Relaxed structures from a DFT study of these cases:
- P on Si's site with added H near the interface of SiO2 on Si(001)
- P on Si's site near the interface of SiO2 on Si(001)

They can include metastable forms and reference structures, such as a clean host or a free molecule. Learned potentials proposed many of the starting structures, and made any amorphous part.

A periodic cell (H7O86PSi165, charge +2), relaxed in r2SCAN:
259
Lattice="12.1738 0 0 0 12.1738 0 -0.3008 0.1299 29.8115" pbc="T T T"
O 0.967 8.327 -0.001
O 5.97 6.071 0.099
Si 9.358 11.251 0.101
O 3.804 1.39 0.214
Si 2.462 8.949 0.397
Si 2.253 0.926 0.529
O 10.409 10.081 0.466
Si 4.483 5.552 0.632
Si 11.728 7.677 0.622
Si 7.111 10.568 0.615
Si 5.284 1.923 0.69
Si 11.902 3.909 0.719
Si 7.459 6.618 0.659
Si 9.555 3.28 0.879
O 9.883 0.291 1.024
Si 2.317 10.984 1.671
Si 3.515 7.34 1.817
Si 6.109 0.079 1.913
Si 1.107 2.437 1.94
Si 7.198 8.592 1.918
Si 10.901 9.432 1.91
Si 8.409 4.964 2.024
Si 12.097 5.867 1.974
Si 4.817 3.737 2.065
Si 9.656 1.395 2.211
Si 0.507 10.422 3.15
Si 4.167 11.564 3.134
Si 1.759 6.643 3.248
Si 5.321 8.013 3.228
Si 2.911 3.145 3.304
Si 9.031 9.097 3.318
Si 7.796 0.692 3.424
Si 11.574 1.79 3.443
Si 6.638 4.286 3.402
Si 10.24 5.557 3.374
Si 3.536 1.224 4.548
Si 1.115 8.554 4.527
Si 5.984 6.183 4.628
Si 4.744 9.808 4.616
Si 10.864 3.684 4.686
Si 2.354 4.921 4.712
Si 9.641 7.346 4.746
Si 8.432 10.965 4.657
Si 12.116 12.113 4.711
Si 7.195 2.483 4.78
Si 1.77 0.615 6.004
Si 5.319 1.836 6.01
Si 0.509 4.311 6.035
Si 4.192 5.534 6.024
Si 7.79 6.741 6.046
Si 11.511 7.977 6.003
Si 2.919 9.162 5.955
Si 6.585 10.373 6
Si 10.249 11.563 6.034
Si 9.051 3.077 6.071
Si 9.655 1.232 7.387
Si 1.13 2.46 7.354
Si 4.766 3.682 7.365
Si 8.41 4.911 7.403
Si 12.084 6.142 7.375
Si 3.555 7.361 7.36
Si 7.193 8.563 7.397
Si 10.863 9.76 7.403
Si 2.346 10.971 7.365
Si 5.971 12.196 7.37
Si 7.806 0.645 8.721
Si 11.482 1.863 8.73
Si 2.948 3.079 8.721
Si 10.253 5.53 8.734
Si 1.74 6.733 8.726
Si 0.514 10.406 8.736
Si 4.154 11.574 8.74
Si 6.579 4.281 8.75
Si 5.373 7.944 8.753
Si 9.029 9.152 8.761
Si -0.091 0.058 10.104
Si 3.553 1.252 10.081
Si 7.217 2.467 10.099
Si 10.873 3.7 10.089
Si 2.363 4.905 10.084
Si 5.968 6.108 10.127
Si 9.612 7.306 10.125
Si 1.104 8.557 10.065
Si 4.773 9.764 10.11
Si 8.412 11.002 10.088
Si 5.382 1.855 11.436
Si 0.568 4.257 11.437
Si 11.462 7.949 11.434
Si 2.915 9.147 11.428
Si 10.233 11.644 11.435
Si 1.732 0.67 11.464
Si 9.042 3.112 11.453
Si 4.147 5.482 11.514
Si 7.792 6.689 11.509
Si 6.588 10.407 11.459
Si -0.086 6.078 12.747
Si 10.779 9.775 12.744
Si 5.994 0.067 12.823
Si 9.655 1.309 12.808
Si 4.808 3.643 12.85
Si 3.508 7.355 12.837
Si 7.145 8.557 12.788
Si 2.335 10.975 12.754
Si 1.17 2.483 12.883
Si 8.43 4.873 12.908
Si 0.467 10.368 14.032
Si 8.952 9.214 14.125
Si 4.127 11.607 14.128
Si 7.819 0.764 14.17
Si 11.469 1.918 14.19
Si 10.346 5.502 14.189
P 1.679 6.652 14.156
Si 5.337 7.972 14.204
Si 3.035 3.027 14.267
Si 6.571 4.236 14.291
Si 9.688 7.399 15.41
Si 0.853 8.455 15.374
Si -0.121 12.181 15.409
Si 5.964 6.165 15.522
Si 4.898 9.877 15.53
Si 8.396 11.095 15.454
Si 10.893 3.707 15.644
Si 2.449 4.919 15.57
Si 3.591 1.129 15.66
Si 7.141 2.406 15.761
H 2.303 8.55 15.98
Si 7.937 6.599 16.68
Si 10.302 11.444 16.743
Si 1.745 0.128 16.784
Si 6.512 10.99 16.837
Si 8.869 3.558 16.914
Si 0.637 4.327 16.923
Si 11.181 8.418 16.917
Si 5.543 1.081 17.04
Si 4.239 5.633 17.004
Si 3.144 9.51 16.99
O 8.276 5.074 17.15
O 10.789 9.951 17.222
O 2.154 10.742 17.196
O 0.407 5.777 17.621
H 4.598 4.345 17.67
H 10.073 0.121 17.938
O 7.906 7.671 17.904
O 1.069 3.306 18.114
O 1.298 0.724 18.224
O 6.891 10.171 18.215
O 3.148 8.52 18.262
O 9.227 3.101 18.439
O 11.347 7.829 18.411
Si 4.175 7.303 18.719
Si 7.073 8.684 18.849
Si 11.713 6.326 18.879
Si 1.592 2.084 19.045
O 10.368 5.458 18.979
O 5.593 8.037 18.956
Si 4.599 1.346 19.241
O 3.2 2.207 19.233
Si 9.666 4.145 19.618
O 4.284 12.003 19.771
O 5.615 2.117 20.227
O 0.431 6.324 20.194
O 3.727 6.718 20.169
O 7.87 8.808 20.231
O 0.786 1.998 20.435
O 8.393 4.644 20.438
O 10.777 3.425 20.494
H 2.125 10.994 20.616
O 6.064 5.707 20.81
O 10.598 0.879 21.124
O 8.008 1.471 21.067
O 8.731 11.147 21.111
Si 3.459 11.381 21.067
Si 11.541 2.202 21.197
H 2.436 7.953 21.16
Si 4.717 6.346 21.439
Si 6.567 2.02 21.541
Si 7.272 4.923 21.549
Si 9.12 0.442 21.647
Si 8.144 9.709 21.56
Si 0.543 6.936 21.695
O 4.226 10.09 21.664
O 1.708 8.049 21.781
O 6.742 3.511 22.138
O 11.316 7.636 22.061
O 3.374 0.361 22.194
O 5.083 7.706 22.209
O 6.732 9.833 22.319
O 3.998 5.24 22.354
O 9.216 9.049 22.542
Si 5.249 9.267 22.604
O 5.883 1.06 22.658
O 11.782 2.655 22.724
O 0.796 5.662 22.652
O 7.781 5.85 22.77
Si 4.354 1.131 23.226
O 3.919 2.68 23.174
O 9.967 4.573 23.195
Si 10.406 8.234 23.245
O 9.028 0.529 23.257
Si 3.876 4.22 23.614
Si 10.993 3.511 23.859
Si 8.958 5.65 23.87
O 9.744 7.035 24.117
Si 1.076 5.295 24.197
O 11.313 9.14 24.235
O 4.983 9.438 24.194
O 2.449 4.474 24.31
O 11.293 0.232 24.457
Si 9.842 0.927 24.591
O 4.248 0.439 24.687
O 10.084 2.517 24.742
O -0.103 4.321 24.746
O 5.045 4.507 24.698
O 1.14 6.661 25.037
O 1.697 11.993 24.958
O 4.809 7.052 25.122
O 8.382 5.103 25.264
Si 5.437 8.505 25.452
O 7.064 8.492 25.589
Si 0.22 12.159 25.603
Si 11.186 9.381 25.845
Si 3.083 12.272 25.765
O 9.046 0.441 25.884
Si 4.946 5.627 25.868
O 9.589 9.43 26.084
O -0.243 10.756 26.306
Si 1.117 7.376 26.487
O 2.263 8.518 26.502
O 0.311 1.326 26.552
O 11.864 8.137 26.649
Si 8.074 9.261 26.608
O 2.908 1.395 26.728
Si 7.744 5.069 26.742
O 3.308 11.002 26.732
O 3.671 5.27 26.772
O 6.282 5.755 26.756
O 7.449 10.743 26.813
O 4.821 8.971 26.878
O 7.443 3.547 27.177
Si 8.264 12.092 27.175
Si 3.325 9.475 27.253
Si 1.552 1.933 27.446
O 1.746 3.553 27.606
O 1.376 6.209 27.601
O 7.25 1.028 27.749
Si 2.47 5.009 27.811
O 8.735 5.86 27.758
O 8.171 8.463 28.009
Si 7.27 2.509 28.392
O 9.317 11.74 28.353
Si 8.739 7.145 28.778
O 3.024 9.379 28.845
O 1.26 1.217 28.876
H -0.165 4.28 29.124
O 5.88 2.613 29.236
H 6.017 10.481 29.188
O 8.548 2.783 29.34
O 3.151 5.147 29.279
O 10.266 7.415 29.317

A periodic cell (H7O86PSi165, charge +1, net moment 1 μB), relaxed in r2SCAN:
259
Lattice="12.1738 0 0 0 12.1738 0 -0.3008 0.1299 29.8115" pbc="T T T"
O 0.969 8.33 -0.001
O 5.972 6.073 0.099
Si 9.36 11.254 0.103
O 3.808 1.392 0.212
Si 2.465 8.951 0.399
Si 2.258 0.927 0.532
O 10.414 10.088 0.468
Si 4.486 5.554 0.635
Si 11.73 7.68 0.626
Si 7.114 10.571 0.618
Si 5.288 1.924 0.693
Si 11.905 3.913 0.722
Si 7.461 6.62 0.663
Si 9.558 3.284 0.884
O 9.882 0.3 1.017
Si 2.321 10.985 1.673
Si 3.517 7.342 1.82
Si 6.112 0.082 1.917
Si 1.11 2.438 1.941
Si 7.201 8.594 1.922
Si 10.905 9.436 1.914
Si 8.411 4.967 2.027
Si 12.1 5.871 1.977
Si 4.821 3.739 2.067
Si 9.659 1.398 2.213
Si 4.17 11.565 3.139
Si 5.324 8.015 3.233
Si 0.511 10.424 3.154
Si 2.913 3.146 3.306
Si 1.761 6.645 3.252
Si 9.035 9.099 3.322
Si 7.8 0.694 3.428
Si 11.577 1.79 3.444
Si 6.641 4.288 3.406
Si 10.243 5.56 3.378
Si 1.118 8.555 4.533
Si 3.537 1.226 4.552
Si 5.987 6.185 4.634
Si 4.747 9.809 4.622
Si 10.868 3.686 4.687
Si 2.357 4.923 4.715
Si 8.435 10.966 4.663
Si 12.119 12.115 4.715
Si 7.197 2.485 4.784
Si 9.645 7.349 4.751
Si 1.772 0.616 6.009
Si 5.32 1.839 6.012
Si 0.512 4.313 6.039
Si 4.194 5.536 6.029
Si 11.514 7.979 6.01
Si 2.922 9.163 5.963
Si 6.587 10.374 6.006
Si 10.253 11.564 6.039
Si 9.056 3.08 6.074
Si 7.793 6.743 6.051
Si 9.658 1.235 7.391
Si 1.132 2.462 7.359
Si 4.768 3.684 7.371
Si 8.417 4.912 7.407
Si 12.089 6.143 7.382
Si 3.558 7.361 7.368
Si 7.196 8.564 7.405
Si 10.867 9.762 7.41
Si 2.346 10.972 7.372
Si 5.968 12.198 7.371
Si 7.803 0.648 8.719
Si 11.484 1.866 8.735
Si 2.949 3.083 8.727
Si 10.258 5.532 8.742
Si 1.742 6.734 8.736
Si 0.516 10.406 8.747
Si 4.155 11.574 8.746
Si 6.586 4.281 8.752
Si 5.376 7.945 8.761
Si 9.033 9.152 8.769
Si -0.094 0.061 10.109
Si 3.551 1.254 10.084
Si 7.22 2.468 10.103
Si 10.878 3.702 10.097
Si 2.361 4.905 10.094
Si 5.977 6.105 10.13
Si 9.625 7.309 10.137
Si 1.105 8.557 10.077
Si 4.769 9.763 10.119
Si 8.406 11.008 10.082
Si 5.383 1.852 11.437
Si 2.917 9.142 11.443
Si 10.221 11.651 11.429
Si 1.733 0.668 11.469
Si 9.044 3.118 11.459
Si 0.564 4.267 11.454
Si 4.155 5.484 11.512
Si 7.799 6.691 11.513
Si 11.47 7.952 11.455
Si 6.591 10.405 11.459
Si 10.79 9.796 12.741
Si 5.993 0.063 12.823
Si 9.656 1.313 12.809
Si 4.805 3.64 12.848
Si -0.066 6.095 12.777
Si 3.529 7.343 12.843
Si 7.16 8.562 12.791
Si 2.333 10.979 12.763
Si 1.17 2.482 12.886
Si 8.437 4.878 12.918
Si 0.463 10.378 14.031
Si 8.969 9.22 14.123
Si 4.136 11.587 14.128
Si 7.818 0.765 14.166
Si 11.469 1.918 14.198
Si 10.348 5.526 14.201
P 1.704 6.653 14.162
Si 5.351 7.98 14.197
Si 3.038 3.016 14.273
Si 6.566 4.237 14.288
Si 0.637 8.399 15.256
Si 9.686 7.414 15.429
Si 8.391 11.095 15.448
Si -0.119 12.178 15.41
Si 5.947 6.164 15.515
Si 4.874 9.856 15.541
Si 10.889 3.716 15.633
Si 2.459 4.914 15.564
Si 3.589 1.11 15.65
Si 7.136 2.406 15.755
H 2.188 8.519 16.016
Si 7.92 6.6 16.655
Si 10.292 11.455 16.739
Si 1.752 0.096 16.78
Si 6.498 10.973 16.818
Si 8.866 3.565 16.9
Si 0.637 4.327 16.906
Si 11.155 8.445 16.942
Si 3.063 9.42 16.924
Si 5.542 1.069 17.025
Si 4.234 5.632 17.006
O 8.272 5.077 17.143
O 2.17 10.727 17.187
O 10.736 9.97 17.282
O 0.401 5.771 17.62
H 4.622 4.358 17.684
H 10.054 0.171 17.906
O 7.882 7.657 17.897
O 1.065 3.296 18.095
O 1.314 0.708 18.222
O 6.879 10.164 18.206
O 3.149 8.525 18.281
O 9.222 3.108 18.43
O 11.358 7.841 18.435
Si 4.166 7.311 18.716
Si 7.062 8.678 18.838
Si 11.711 6.331 18.871
Si 1.594 2.078 19.025
O 10.361 5.47 18.984
O 5.59 8.028 18.991
Si 4.603 1.353 19.224
O 3.2 2.209 19.231
Si 9.661 4.151 19.605
O 4.299 12.017 19.784
O 5.616 2.129 20.218
O 0.427 6.303 20.194
O 3.72 6.709 20.168
O 7.876 8.808 20.217
O 0.782 1.999 20.418
O 8.392 4.641 20.442
O 10.767 3.426 20.49
H 2.132 10.992 20.608
O 6.061 5.704 20.816
O 10.598 0.88 21.123
O 8.006 1.47 21.066
H 2.423 7.948 21.127
O 8.731 11.146 21.112
Si 3.465 11.385 21.059
Si 11.541 2.205 21.18
Si 4.71 6.346 21.432
Si 6.563 2.022 21.53
Si 7.27 4.919 21.548
Si 8.148 9.702 21.545
Si 9.119 0.442 21.641
Si 0.548 6.922 21.684
O 4.232 10.099 21.669
O 1.714 8.034 21.771
O 6.742 3.508 22.142
O 11.323 7.622 22.067
O 3.364 0.357 22.199
O 5.075 7.703 22.212
O 6.74 9.819 22.317
O 3.998 5.24 22.357
O 9.224 9.045 22.529
O 5.878 1.059 22.647
Si 5.252 9.264 22.596
O 11.785 2.656 22.711
O 0.806 5.654 22.651
O 7.779 5.844 22.773
Si 4.351 1.128 23.219
O 3.918 2.678 23.18
O 9.974 4.578 23.195
Si 10.408 8.23 23.238
O 9.03 0.527 23.254
Si 3.879 4.219 23.612
Si 11 3.51 23.847
Si 8.96 5.65 23.868
O 9.739 7.039 24.118
Si 1.082 5.29 24.195
O 11.312 9.139 24.231
O 4.99 9.437 24.191
O 2.457 4.475 24.319
O 11.297 0.233 24.454
Si 9.846 0.928 24.584
O 4.253 0.437 24.684
O 10.09 2.517 24.733
O -0.096 4.314 24.742
O 5.05 4.505 24.699
O 1.14 6.657 25.036
O 1.7 11.993 24.956
O 4.811 7.052 25.123
O 8.39 5.101 25.266
Si 5.44 8.506 25.448
O 7.067 8.492 25.592
Si 0.223 12.159 25.601
Si 11.188 9.379 25.84
Si 3.088 12.271 25.76
O 9.056 0.443 25.882
Si 4.95 5.627 25.867
O 9.592 9.429 26.086
O -0.239 10.755 26.302
Si 1.119 7.373 26.483
O 2.266 8.516 26.498
O 0.315 1.324 26.552
O 11.867 8.136 26.646
Si 8.077 9.263 26.608
O 2.912 1.394 26.726
Si 7.75 5.072 26.743
O 3.309 11.002 26.73
O 3.678 5.269 26.776
O 6.287 5.757 26.753
O 7.454 10.747 26.809
O 4.824 8.973 26.875
O 7.448 3.551 27.18
Si 8.271 12.095 27.173
Si 3.327 9.475 27.252
Si 1.558 1.931 27.447
O 1.752 3.551 27.606
O 1.38 6.208 27.598
O 7.258 1.032 27.746
Si 2.475 5.008 27.813
O 8.738 5.867 27.758
O 8.172 8.467 28.011
Si 7.275 2.511 28.394
O 9.32 11.738 28.352
Si 8.739 7.15 28.782
O 3.024 9.378 28.842
O 1.266 1.215 28.875
H -0.165 4.283 29.126
O 5.885 2.611 29.236
H 6.024 10.485 29.189
O 8.553 2.787 29.342
O 3.154 5.149 29.28
O 10.267 7.421 29.318

A periodic cell (H7O86PSi165, charge -1, net moment 1 μB), relaxed in r2SCAN:
259
Lattice="12.1738 0 0 0 12.1738 0 -0.3008 0.1299 29.8115" pbc="T T T"
O 5.963 6.081 0.09
Si 9.35 11.26 0.117
O 3.793 1.405 0.193
Si 2.448 8.957 0.407
Si 2.245 0.935 0.538
O 10.404 10.094 0.472
Si 4.477 5.564 0.641
Si 11.721 7.685 0.632
Si 7.104 10.581 0.628
Si 5.271 1.935 0.689
Si 11.894 3.92 0.725
Si 7.449 6.625 0.673
Si 9.545 3.295 0.884
O 9.88 0.317 1.007
Si 2.307 10.994 1.674
Si 3.507 7.351 1.823
Si 6.098 0.096 1.917
Si 1.105 2.449 1.944
Si 7.191 8.602 1.925
Si 10.898 9.439 1.921
Si 8.404 4.976 2.034
Si 12.093 5.876 1.98
Si 4.813 3.748 2.066
Si 9.651 1.411 2.212
Si 4.155 11.578 3.135
Si 5.314 8.023 3.235
Si 0.5 10.432 3.157
Si 2.907 3.157 3.307
Si 1.75 6.656 3.255
Si 9.027 9.107 3.326
Si 7.792 0.705 3.424
Si 11.567 1.804 3.445
Si 6.632 4.299 3.408
Si 10.238 5.567 3.385
Si 1.11 8.565 4.538
Si 3.532 1.239 4.554
Si 5.98 6.195 4.639
Si 4.732 9.822 4.618
Si 10.863 3.694 4.696
Si 2.353 4.933 4.719
Si 8.424 10.978 4.663
Si 12.112 12.128 4.713
Si 7.194 2.496 4.785
Si 9.638 7.359 4.757
Si 1.766 0.632 6.007
Si 5.319 1.854 6.015
Si 0.51 4.323 6.047
Si 4.189 5.547 6.036
Si 11.508 7.992 6.017
Si 2.916 9.173 5.97
Si 6.568 10.39 5.999
Si 10.246 11.58 6.039
Si 9.047 3.087 6.083
Si 7.785 6.749 6.059
Si 5.973 0.044 7.367
Si 9.656 1.245 7.404
Si 1.134 2.472 7.365
Si 4.766 3.696 7.374
Si 8.408 4.917 7.418
Si 12.085 6.154 7.387
Si 3.552 7.371 7.371
Si 7.166 8.58 7.388
Si 10.863 9.782 7.412
Si 2.349 10.993 7.365
Si 7.802 0.653 8.736
Si 11.486 1.882 8.746
Si 2.949 3.094 8.732
Si 10.252 5.539 8.745
Si 1.737 6.744 8.74
Si 8.999 9.18 8.734
Si 0.521 10.435 8.743
Si 4.161 11.6 8.735
Si 6.577 4.289 8.767
Si 5.367 7.949 8.769
Si -0.073 0.088 10.129
Si 3.563 1.271 10.094
Si 7.226 2.474 10.121
Si 10.896 3.719 10.116
Si 2.359 4.911 10.106
Si 9.565 7.339 10.081
Si 1.102 8.581 10.063
Si 4.771 9.791 10.102
Si 8.412 11.009 10.104
Si 5.948 6.103 10.159
Si 11.395 8.005 11.355
Si 2.93 9.169 11.416
Si 10.242 11.658 11.444
Si 1.755 0.717 11.497
Si 5.392 1.852 11.458
Si 9.062 3.115 11.466
Si 0.567 4.316 11.487
Si 7.792 6.683 11.509
Si 6.589 10.387 11.472
Si 4.127 5.49 11.555
Si -0.115 6.222 12.682
Si 10.79 9.797 12.747
Si 9.69 1.318 12.831
Si 3.424 7.368 12.836
Si 7.115 8.516 12.808
Si 2.324 10.988 12.754
Si 6.003 12.22 12.835
Si 1.215 2.539 12.944
Si 4.82 3.63 12.882
Si 8.464 4.876 12.915
P 1.56 6.806 14.032
Si 8.952 9.194 14.104
Si 0.468 10.387 14.059
Si 4.165 11.476 14.124
Si 7.847 0.739 14.174
Si 11.517 1.925 14.228
Si 10.387 5.542 14.169
Si 5.296 7.892 14.214
Si 6.618 4.207 14.289
Si 3.129 2.912 14.365
Si 9.721 7.416 15.414
Si 1.055 8.546 15.389
Si 8.387 11.052 15.445
Si -0.085 12.183 15.447
Si 6 6.097 15.547
Si 11.023 3.76 15.625
H 2.803 5.814 15.581
Si 4.808 9.739 15.568
Si 3.627 0.969 15.656
Si 7.207 2.385 15.769
Si 2.924 4.443 16.125
Si 7.979 6.587 16.657
Si 2.85 9.212 16.741
Si 10.309 11.402 16.726
Si 11.309 8.43 16.806
Si 6.471 10.909 16.798
Si 1.8 12.147 16.849
Si 8.979 3.568 16.886
Si 5.576 1.025 17.018
Si 0.79 4.193 17.031
O 8.384 5.077 17.149
O 10.822 9.925 17.227
O 2.245 10.631 17.305
Si 4.712 5.306 17.355
O 0.573 5.676 17.671
O 7.84 7.592 17.942
H 10.047 12.241 17.927
O 3.094 8.187 18.018
H 5.601 4.426 18.169
O 6.939 10.151 18.196
O 1.35 0.595 18.294
O 0.838 3.156 18.3
O 11.464 7.785 18.301
O 9.318 3.105 18.428
Si 4.219 7.208 18.681
Si 11.828 6.316 18.829
Si 7.043 8.666 18.837
O 10.483 5.45 19.012
O 5.53 8.122 19.005
Si 1.563 1.963 19.108
Si 4.6 1.341 19.202
O 3.175 2.178 19.243
Si 9.749 4.142 19.606
O 4.323 12.012 19.806
O 5.593 2.136 20.215
O 0.496 6.381 20.189
O 3.739 6.733 20.188
O 7.844 8.792 20.237
O 8.463 4.646 20.43
O 0.809 1.845 20.539
O 10.809 3.387 20.534
H 2.143 10.982 20.611
O 6.107 5.731 20.807
O 7.987 1.443 21.058
O 8.725 11.126 21.149
Si 3.474 11.378 21.06
O 10.58 0.849 21.17
Si 11.553 2.151 21.23
H 2.462 7.957 21.177
Si 4.742 6.355 21.422
Si 6.553 2.029 21.51
Si 7.318 4.927 21.513
Si 8.132 9.68 21.556
Si 9.094 0.43 21.661
Si 0.577 6.948 21.69
O 4.228 10.089 21.686
O 1.774 8.02 21.85
O 6.769 3.519 22.105
O 11.356 7.665 22.064
O 3.364 0.344 22.209
O 5.103 7.693 22.242
O 4.043 5.231 22.343
O 6.738 9.823 22.351
O 9.205 9.011 22.54
O 0.771 5.657 22.65
Si 5.25 9.259 22.61
O 5.874 1.087 22.653
O 11.787 2.612 22.764
O 7.816 5.84 22.757
Si 4.345 1.133 23.216
O 3.899 2.68 23.186
O 9.985 4.551 23.216
Si 10.417 8.229 23.236
O 8.996 0.551 23.276
Si 3.889 4.227 23.601
Si 11.009 3.491 23.879
Si 8.978 5.641 23.867
O 9.781 7.018 24.116
Si 1.076 5.299 24.188
O 11.298 9.153 24.238
O 4.974 9.436 24.205
O 2.466 4.509 24.298
O 11.273 0.22 24.465
Si 9.828 0.929 24.601
O 4.244 0.444 24.686
O 5.051 4.5 24.702
O 10.094 2.513 24.779
O -0.08 4.308 24.758
O 1.126 6.667 25.029
O 1.685 11.993 24.956
O 4.799 7.048 25.132
O 8.385 5.114 25.265
Si 5.427 8.503 25.456
O 7.055 8.49 25.597
Si 0.209 12.158 25.604
Si 11.175 9.382 25.847
Si 3.076 12.272 25.757
O 9.038 0.437 25.895
Si 4.944 5.62 25.87
O 9.579 9.431 26.093
O -0.248 10.755 26.312
O 0.304 1.326 26.549
Si 1.11 7.376 26.481
O 2.256 8.519 26.495
O 11.857 8.137 26.645
Si 8.063 9.261 26.617
O 2.898 1.392 26.723
Si 7.745 5.073 26.743
O 3.302 10.999 26.72
O 3.669 5.258 26.772
O 6.28 5.755 26.755
O 7.438 10.745 26.813
O 4.811 8.968 26.884
O 7.441 3.549 27.167
Si 8.253 12.092 27.187
Si 3.315 9.476 27.257
Si 1.546 1.93 27.452
O 1.745 3.55 27.604
O 1.373 6.206 27.588
O 7.241 1.034 27.748
Si 2.468 5.008 27.815
O 8.73 5.868 27.758
O 8.159 8.462 28.013
Si 7.26 2.518 28.394
O 9.305 11.734 28.358
Si 8.729 7.148 28.794
O 3.006 9.385 28.841
O 1.252 1.213 28.873
H -0.178 4.291 29.127
O 5.863 2.621 29.221
H 6.027 10.5 29.187
O 8.535 2.8 29.337
O 3.147 5.159 29.276
O 10.26 7.428 29.313
O 0.656 8.463 29.799
